Relaxed structures from a DFT study of randomly placed Si vacancies in LuSi (Cmcm); 6.2 per 100 lattice sites, or 12% of the Si sites

They can include metastable forms, forms that only their symmetry keeps from distorting, and reference structures, such as a clean host or a free molecule. Many lattices were held, and may come from another functional. Learned potentials proposed many of the starting structures, and made any amorphous part.

A periodic cell (96 Lu and 84 Si atoms), relaxed in PBEsol with the lattice free:
180
Lattice="-14.1161 5.1057 0.0033 -4.0273 -10.2021 -11.3554 -4.0314 -10.2 11.3551" pbc="T T T"
Si -6.117 -9.403 -10.369
Lu -14.111 -6.553 -10.417
Si -10.107 -10.955 -8.47
Si -6.065 -10.993 -8.48
Lu -8.139 -8.759 -8.476
Lu -4.038 -8.771 -8.52
Lu -12.119 -8.748 -8.483
Si -16.105 -5.891 -8.506
Si -8.095 -5.89 -8.51
Si -12.1 -5.848 -8.542
Lu -12.127 -11.632 -6.591
Lu -8.089 -11.648 -6.605
Si -18.099 -9.402 -6.62
Si -10.143 -9.421 -6.58
Si -6.063 -9.407 -6.622
Lu -18.124 -6.541 -6.621
Lu -14.034 -6.466 -6.593
Lu -10.161 -6.541 -6.628
Lu -6.061 -6.547 -6.633
Si -16.116 -4.297 -6.622
Si -12.104 -4.305 -6.649
Si -8.077 -4.306 -6.648
Lu -16.103 -1.434 -6.635
Si -6.031 -11.002 -4.758
Si -8.118 -5.9 -4.761
Si -4.027 -5.906 -4.751
Lu -6.048 -3.676 -4.752
Lu -10.07 -13.867 -4.706
Lu -6.039 -13.873 -4.741
Si -18.142 -11.003 -4.738
Si -14.114 -11.012 -4.726
Si -10.095 -11.013 -4.679
Lu -16.049 -8.754 -4.733
Lu -12.154 -8.816 -4.699
Lu -8.085 -8.767 -4.722
Lu -4.025 -8.758 -4.742
Si -16.073 -5.87 -4.722
Lu -10.114 -3.682 -4.718
Lu -14.06 -3.646 -4.707
Si -14.096 -0.76 -4.743
Si -18.11 -9.407 -2.852
Si -6.046 -9.438 -2.877
Lu -18.127 -6.539 -2.851
Lu -6.087 -6.542 -2.854
Si -8.046 -4.358 -2.866
Si -3.981 -4.308 -2.868
Lu -8.083 -1.466 -2.864
Lu -10.092 -16.716 -2.836
Si -16.154 -14.559 -2.83
Si -12.105 -14.518 -2.834
Si -8.055 -14.507 -2.812
Lu -16.102 -11.665 -2.841
Lu -12.138 -11.659 -2.809
Lu -8.039 -11.652 -2.822
Lu -20.161 -11.64 -2.837
Si -14.109 -9.452 -2.817
Si -10.088 -9.411 -2.809
Lu -10.081 -6.562 -2.831
Lu -14.043 -6.542 -2.825
Si -16.13 -4.274 -2.826
Si -12.068 -4.341 -2.811
Lu -16.096 -1.41 -2.827
Lu -12.107 -1.435 -2.838
Si -10.121 0.747 -2.835
Lu -18.145 -13.862 -0.961
Lu -6.02 -13.863 -0.952
Si -18.134 -10.986 -0.956
Si -6.023 -10.98 -0.975
Lu -16.076 -8.757 -0.965
Si -16.108 -5.884 -0.963
Si -4.078 -5.866 -0.986
Lu -10.001 -3.738 -0.955
Lu -6.028 -3.646 -0.97
Si -6.084 -0.779 -0.988
Lu -8.05 1.425 -1.003
Lu -8.128 -18.973 -0.925
Si -16.134 -16.086 -0.938
Si -12.115 -16.095 -0.95
Si -8.074 -16.099 -0.939
Lu -14.137 -13.851 -0.946
Lu -10.083 -13.867 -0.941
Si -14.112 -10.978 -0.919
Si -10.075 -11.005 -0.934
Lu -12.123 -8.758 -0.941
Lu -7.995 -8.805 -0.935
Lu -4.093 -8.742 -0.948
Si -12.026 -5.882 -0.918
Lu -14.093 -3.628 -0.941
Lu -2.073 -3.648 -0.883
Si -2.046 -0.76 -0.892
Si -14.105 -0.748 -0.896
Lu -12.12 1.435 -0.913
Lu -14.126 -16.718 0.941
Lu -10.104 -16.748 0.944
Si -20.175 -14.495 0.943
Si -16.136 -14.479 0.934
Si -12.107 -14.496 0.942
Si -8.058 -14.508 0.941
Lu -20.164 -11.636 0.932
Lu -16.086 -11.613 0.943
Lu -8.013 -11.632 0.934
Si -18.085 -9.402 0.934
Lu -18.156 -6.537 0.929
Lu -14.102 -6.481 0.939
Lu -6.03 -6.465 0.946
Si -16.171 -4.296 0.939
Si -12.068 -4.282 0.946
Lu -16.213 -1.431 0.949
Si -10.039 0.778 0.926
Lu -12.127 -11.612 0.957
Si -10.068 -9.416 0.95
Lu -9.99 -6.544 0.971
Si -8.002 -4.301 0.985
Lu -12.07 -1.411 0.972
Lu -8.047 -1.42 0.971
Lu -4.103 -1.379 0.964
Si -14.159 0.802 0.99
Lu -14.138 3.659 0.969
Si -8.064 -16.097 2.829
Lu -10.077 -13.87 2.831
Lu -6.03 -13.862 2.813
Lu -18.136 -13.841 2.817
Lu -14.129 -13.828 2.831
Si -18.136 -10.991 2.799
Si -10.06 -10.998 2.827
Si -6.031 -10.987 2.805
Si -14.106 -10.942 2.846
Lu -16.076 -8.753 2.844
Lu -12.117 -8.75 2.843
Lu -4.088 -8.797 2.835
Lu -7.995 -8.744 2.815
Si -16.122 -5.891 2.843
Si -12.068 -5.869 2.807
Lu -14.108 -3.643 2.84
Lu -10.062 -3.632 2.848
Si -10.066 -0.745 2.842
Lu -12.039 1.442 2.83
Si -8.01 -5.861 2.878
Lu -6.01 -3.624 2.893
Lu -2.07 -3.646 2.88
Si -14.161 -0.789 2.866
Si -8.046 -14.528 4.721
Lu -8.016 -11.657 4.709
Lu -16.123 -11.641 4.718
Lu -12.111 -11.641 4.715
Si -18.122 -9.416 4.698
Si -14.113 -9.408 4.727
Si -10.056 -9.409 4.708
Si -6.046 -9.443 4.727
Lu -18.165 -6.549 4.73
Lu -14.066 -6.53 4.704
Lu -10.107 -6.542 4.702
Lu -6.01 -6.545 4.744
Si -16.153 -4.286 4.726
Si -12.104 -4.326 4.702
Lu -16.186 -1.434 4.746
Lu -12.068 -1.433 4.724
Si -8.063 -4.287 4.773
Si -4.027 -4.337 4.759
Lu -5.995 -13.865 6.616
Si -14.123 -11.005 6.636
Si -10.065 -11.018 6.584
Si -6.038 -10.989 6.623
Lu -16.144 -8.759 6.608
Lu -12.103 -8.815 6.625
Lu -8.027 -8.769 6.603
Lu -4.074 -8.762 6.603
Si -16.102 -5.887 6.62
Si -8.105 -5.899 6.621
Lu -14.089 -3.679 6.61
Lu -10.141 -3.687 6.622
Si -4.043 -5.891 6.651
Lu -8.026 -11.643 8.522
Si -10.038 -9.43 8.483
Lu -14.093 -6.565 8.533
Lu -10.126 -6.554 8.529
Lu -18.211 -6.467 8.54
Si -16.185 -4.299 8.518
Lu -8.089 -8.764 10.413
Si -16.148 -5.896 10.411

A periodic cell (96 Lu and 84 Si atoms), relaxed in PBEsol with the lattice free:
180
Lattice="-0.005 -0.0111 15.0977 -14.1318 5.0993 0.001 -6.0538 -15.2906 0.0135" pbc="T T T"
Lu -16.083 -11.583 0.939
Si -14.076 -9.396 0.924
Lu -14.158 -6.52 0.945
Lu -10.07 -6.486 0.918
Si -16.168 -4.331 0.948
Si -12.113 -4.25 0.93
Lu -12.101 -1.381 0.935
Lu -8.116 -1.431 0.948
Si -8.09 -14.507 0.974
Lu -12.171 -11.662 0.98
Lu -8.162 -11.628 0.955
Si -18.163 -9.381 0.965
Si -6.103 -9.426 0.985
Lu -18.164 -6.53 0.983
Lu -6.021 -6.54 0.958
Si -3.989 -4.358 0.955
Si -8.05 -4.288 0.976
Lu -4.028 -1.474 0.954
Lu -16.137 -1.444 0.974
Si -6.109 0.783 0.96
Lu -14.125 3.675 0.954
Si -10.17 -10.972 2.844
Lu -16.096 -8.761 2.826
Lu -12.105 -8.761 2.843
Lu -8.154 -8.778 2.821
Lu -4.027 -8.768 2.831
Si -12.114 -5.883 2.814
Si -8.07 -5.908 2.842
Lu -6.028 -3.673 2.847
Lu -14.141 -3.635 2.829
Lu -10.09 -3.65 2.83
Si -6.07 -0.815 2.821
Si -14.111 -0.749 2.842
Lu -8.142 1.374 2.83
Lu -4.078 1.433 2.835
Si -12.07 4.312 2.839
Lu -6.075 -13.869 2.872
Si -6.092 -11.022 2.851
Si -16.143 -5.881 2.852
Si -4.02 -5.899 2.856
Lu -1.994 -3.674 2.862
Si -10.086 -0.797 2.881
Si -2.031 -0.812 2.861
Lu -12.064 1.446 2.854
Lu -8.132 -11.657 4.715
Lu -16.097 -11.641 4.724
Lu -12.161 -11.649 4.742
Si -18.152 -9.401 4.734
Si -14.118 -9.431 4.728
Si -10.121 -9.427 4.741
Si -6.082 -9.428 4.702
Lu -10.111 -6.551 4.695
Lu -6.052 -6.562 4.704
Lu -18.167 -6.541 4.713
Lu -14.119 -6.545 4.716
Si -12.111 -4.301 4.731
Si -8.07 -4.334 4.717
Si -4.026 -4.32 4.742
Lu -8.041 -1.457 4.75
Lu -16.114 -1.44 4.731
Lu -4.097 -1.44 4.735
Si -14.105 0.79 4.739
Si -6.099 0.754 4.702
Lu -14.129 3.653 4.725
Si -8.124 -14.502 4.76
Si -16.14 -4.309 4.754
Lu -12.097 -1.441 4.753
Si -10.077 0.766 4.774
Lu -6.076 -13.886 6.605
Si -14.13 -10.96 6.645
Si -10.121 -11.008 6.627
Si -6.078 -11.018 6.576
Lu -16.126 -8.755 6.617
Lu -12.133 -8.751 6.618
Lu -8.087 -8.784 6.578
Lu -4.055 -8.776 6.602
Si -16.15 -5.892 6.618
Si -12.102 -5.888 6.617
Si -8.084 -5.926 6.57
Si -4.031 -5.919 6.6
Lu -14.119 -3.665 6.643
Lu -10.074 -3.665 6.624
Lu -6.057 -3.71 6.625
Lu -2.015 -3.664 6.606
Si -14.111 -0.791 6.642
Si -2.094 -0.812 6.619
Lu -12.088 1.435 6.622
Lu -4.162 1.42 6.637
Lu -8.006 1.453 6.612
Si -12.1 4.292 6.606
Si -10.01 -0.806 6.67
Si -8.15 -14.516 8.505
Lu -8.08 -11.66 8.498
Lu -16.137 -11.628 8.524
Lu -12.119 -11.617 8.526
Si -18.175 -9.408 8.505
Si -14.123 -9.382 8.546
Si -10.084 -9.403 8.487
Si -6.073 -9.445 8.468
Lu -6.073 -6.575 8.481
Lu -18.2 -6.549 8.499
Lu -14.124 -6.522 8.533
Lu -10.075 -6.548 8.497
Si -8.075 -4.355 8.463
Si -16.173 -4.31 8.484
Si -12.086 -4.297 8.517
Si -4.034 -4.332 8.466
Lu -16.153 -1.451 8.493
Lu -7.906 -1.453 8.52
Lu -4.166 -1.468 8.479
Lu -12.078 -1.437 8.521
Si -14.13 0.783 8.502
Si -10.028 0.802 8.505
Lu -14.16 3.658 8.49
Lu -6.087 -3.702 10.328
Lu -6.088 -13.863 10.391
Si -14.11 -10.971 10.421
Si -10.079 -10.972 10.378
Si -6.08 -10.983 10.387
Lu -16.162 -8.751 10.417
Lu -8.041 -8.759 10.388
Lu -4.091 -8.773 10.385
Lu -12.068 -8.741 10.414
Si -16.18 -5.892 10.365
Si -12.089 -5.889 10.402
Si -8.054 -5.889 10.36
Si -4.05 -5.902 10.352
Lu -14.154 -3.666 10.386
Lu -10.007 -3.659 10.371
Lu -2.05 -3.67 10.376
Si -14.137 -0.803 10.368
Si -10.012 -0.783 10.35
Si -2.102 -0.812 10.366
Lu -12.105 1.432 10.383
Lu -4.135 1.438 10.376
Lu -7.995 1.467 10.396
Si -12.13 4.293 10.38
Lu -14.164 -6.508 12.244
Si -4.079 -4.333 12.243
Si -10.079 0.807 12.243
Si -8.128 -14.498 12.267
Lu -16.144 -11.624 12.302
Lu -12.039 -11.62 12.295
Lu -8.094 -11.633 12.278
Si -18.185 -9.404 12.286
Si -14.103 -9.365 12.265
Si -10.02 -9.411 12.285
Lu -18.196 -6.536 12.254
Lu -10.028 -6.515 12.292
Lu -6.05 -6.469 12.253
Si -16.212 -4.347 12.253
Si -12.063 -4.279 12.262
Lu -16.201 -1.463 12.265
Lu -4.118 -1.453 12.259
Lu -12.095 -1.43 12.252
Lu -8.018 -1.387 12.257
Si -14.144 0.781 12.252
Si -6.069 0.797 12.306
Lu -14.158 3.65 12.266
Si -14.082 -10.954 14.135
Lu -8.013 -8.687 14.137
Si -12.143 -5.874 14.147
Lu -14.18 -3.655 14.133
Lu -2.048 -3.69 14.108
Si -14.168 -0.775 14.136
Si -10.081 -0.753 14.13
Si -2.044 -0.819 14.141
Lu -12.121 1.432 14.14
Lu -6.086 -13.851 14.172
Si -6.079 -10.99 14.191
Lu -16.137 -8.776 14.16
Lu -4.08 -8.833 14.178
Lu -12.032 -8.748 14.151
Si -8.015 -5.818 14.171
Lu -6.038 -3.655 14.189
Lu -10.041 -3.631 14.172
Si -6.066 -0.799 14.187
Lu -4.065 1.408 14.177
Lu -8.108 1.456 14.169
Si -12.113 4.293 14.158

A periodic cell (96 Lu and 84 Si atoms), relaxed in PBEsol with the lattice free:
180
Lattice="0.005 10.1879 -11.3252 0 -10.2086 -11.3437 -16.1457 -0.0038 0.0037" pbc="T T T"
Si -2.071 0.732 -21.724
Si -14.098 0.757 -21.688
Si -6.041 -0.764 -19.85
Si -14.121 -0.832 -19.795
Si -10.068 -0.766 -19.815
Si -2.038 -0.804 -19.802
Lu -12.072 1.407 -19.805
Lu -8.063 1.45 -19.816
Lu -4.047 1.421 -19.803
Lu -0.022 1.408 -19.819
Lu -8.038 -1.416 -17.97
Si -10.058 0.78 -17.955
Si -6.061 0.762 -17.951
Lu -10.088 3.641 -17.963
Lu -12.065 -1.464 -17.928
Lu -4.09 -1.458 -17.94
Lu -0.011 -1.453 -17.932
Si -14.11 0.769 -17.932
Si -2.045 0.797 -17.892
Lu -14.062 3.637 -17.943
Lu -6.101 3.647 -17.928
Lu -2.009 3.652 -17.891
Si -4.05 -5.91 -16.073
Si -0.011 -5.911 -16.068
Lu -14.119 -3.692 -16.063
Lu -2.04 -3.681 -16.083
Si -10.062 -0.836 -16.057
Lu -8.054 1.391 -16.073
Si -12.096 -5.922 -16.048
Si -8.056 -5.887 -16.015
Lu -10.026 -3.695 -16.019
Lu -6.1 -3.677 -16.04
Si -14.108 -0.828 -16.043
Si -6.071 -0.79 -16.03
Si -2.041 -0.808 -16.04
Lu -16.127 1.418 -16.027
Lu -12.059 1.376 -16.043
Lu -4.112 1.439 -16.038
Si -16.059 4.278 -16.021
Si -4.072 4.304 -16.042
Lu -10.067 -6.582 -14.153
Lu -2.032 -6.58 -14.174
Lu -14.133 -6.54 -14.17
Si -12.101 -4.338 -14.18
Si -4.038 -4.299 -14.178
Si -0.009 -4.314 -14.184
Lu -12.054 -1.474 -14.186
Lu -8.064 -1.45 -14.188
Lu -4.089 -1.432 -14.158
Lu -0.002 -1.447 -14.169
Si -10.031 0.712 -14.192
Si -14.093 0.766 -14.167
Si -2.066 0.793 -14.163
Lu -10.191 3.636 -14.169
Lu -6.146 3.717 -14.166
Lu -2.009 3.667 -14.157
Si -8.109 5.874 -14.182
Si -4.052 5.898 -14.162
Lu -6.053 -6.521 -14.149
Si -8.063 -4.338 -14.14
Lu -13.941 3.671 -14.149
Si -16.105 5.894 -14.145
Si -12.077 5.92 -14.142
Lu -12.118 -8.799 -12.288
Lu -7.96 -8.788 -12.295
Lu -4.131 -8.798 -12.294
Si -12.098 -5.924 -12.287
Si -8.069 -5.9 -12.258
Si -4.039 -5.898 -12.275
Si -0.009 -5.916 -12.283
Lu -14.124 -3.685 -12.299
Lu -10.089 -3.698 -12.304
Lu -2.023 -3.669 -12.283
Lu -6.054 -3.645 -12.283
Si -14.073 -0.822 -12.29
Si -6.106 -0.757 -12.272
Si -2.03 -0.797 -12.288
Lu -12.021 1.342 -12.307
Lu -16.123 1.426 -12.3
Lu -8.089 1.433 -12.3
Lu -4.106 1.437 -12.286
Si -16.058 4.278 -12.283
Si -8.168 4.331 -12.312
Si -4.071 4.287 -12.287
Lu -6.119 6.543 -12.281
Lu -2.021 6.483 -12.266
Lu -10.084 6.566 -12.268
Lu -0.011 -8.797 -12.243
Lu -14.052 6.538 -12.237
Lu -14.124 -6.573 -10.401
Lu -10.068 -6.57 -10.401
Lu -2.03 -6.572 -10.391
Lu -6.065 -6.538 -10.391
Si -12.093 -4.325 -10.431
Si -8.083 -4.303 -10.414
Si -4.035 -4.309 -10.383
Si -0.003 -4.318 -10.4
Lu -16.142 -1.447 -10.416
Lu -12.047 -1.446 -10.412
Lu -8.109 -1.428 -10.405
Lu -4.061 -1.439 -10.407
Si -14.095 0.785 -10.412
Si -10.079 0.757 -10.368
Si -6.079 0.779 -10.382
Si -2.029 0.799 -10.423
Lu -10.101 3.629 -10.377
Lu -14.034 3.656 -10.379
Lu -6.136 3.653 -10.415
Lu -2.017 3.66 -10.415
Si -16.121 5.876 -10.376
Si -4.114 5.879 -10.378
Lu -8.05 8.927 -10.371
Si -12.031 5.879 -10.307
Lu -4.055 8.748 -10.346
Lu -0.025 8.747 -10.336
Lu -12.067 8.766 -10.342
Si -14.111 -0.812 -8.553
Si -16.138 -5.918 -8.489
Si -12.09 -5.901 -8.534
Si -8.086 -5.874 -8.51
Si -4.044 -5.898 -8.483
Lu -14.11 -3.68 -8.539
Lu -10.094 -3.659 -8.519
Lu -6.074 -3.672 -8.499
Lu -2.008 -3.67 -8.496
Si -10.085 -0.78 -8.479
Si -6.069 -0.809 -8.515
Si -2.018 -0.797 -8.526
Lu -16.134 1.427 -8.533
Lu -12.081 1.436 -8.492
Lu -8.094 1.438 -8.482
Lu -4.046 1.433 -8.525
Si -16.126 4.278 -8.508
Si -8.095 4.272 -8.506
Si -4.075 4.283 -8.512
Lu -14.093 6.513 -8.456
Lu -9.936 6.524 -8.494
Lu -6.207 6.509 -8.521
Lu -2.038 6.516 -8.517
Si -12.07 4.307 -8.445
Si -12.115 -4.349 -6.66
Si -16.123 -4.323 -6.607
Si -8.09 -4.343 -6.631
Si -4.035 -4.303 -6.612
Lu -16.126 -1.455 -6.632
Lu -12.126 -1.453 -6.634
Lu -8.061 -1.464 -6.603
Lu -4.044 -1.446 -6.625
Si -14.127 0.775 -6.639
Si -10.09 0.785 -6.557
Si -6.05 0.764 -6.628
Si -2.018 0.799 -6.648
Lu -14.118 3.642 -6.59
Lu -6.111 3.649 -6.599
Lu -10.027 3.652 -6.557
Lu -2.029 3.655 -6.634
Si -12.022 5.883 -6.571
Si -4.118 5.883 -6.635
Si -0.004 5.886 -6.615
Lu -14.067 -3.66 -4.723
Lu -10.126 -3.708 -4.749
Lu -6.092 -3.67 -4.749
Lu -2 -3.664 -4.707
Si -14.142 -0.778 -4.739
Si -10.092 -0.821 -4.728
Si -6.037 -0.781 -4.739
Si -2.013 -0.795 -4.747
Lu -16.135 1.416 -4.736
Lu -12.145 1.414 -4.712
Lu -8.015 1.417 -4.68
Lu -4.055 1.421 -4.728
Lu -16.137 -1.43 -2.853
Lu -4.04 -1.438 -2.865
Lu -12.133 -1.432 -2.814
Lu -8.051 -1.443 -2.831
Si -10.074 0.778 -2.824
Si -2.03 0.753 -2.832
Si -6.009 -0.82 -0.958
Si -14.178 -0.776 -0.902
Si -10.077 -0.744 -0.95
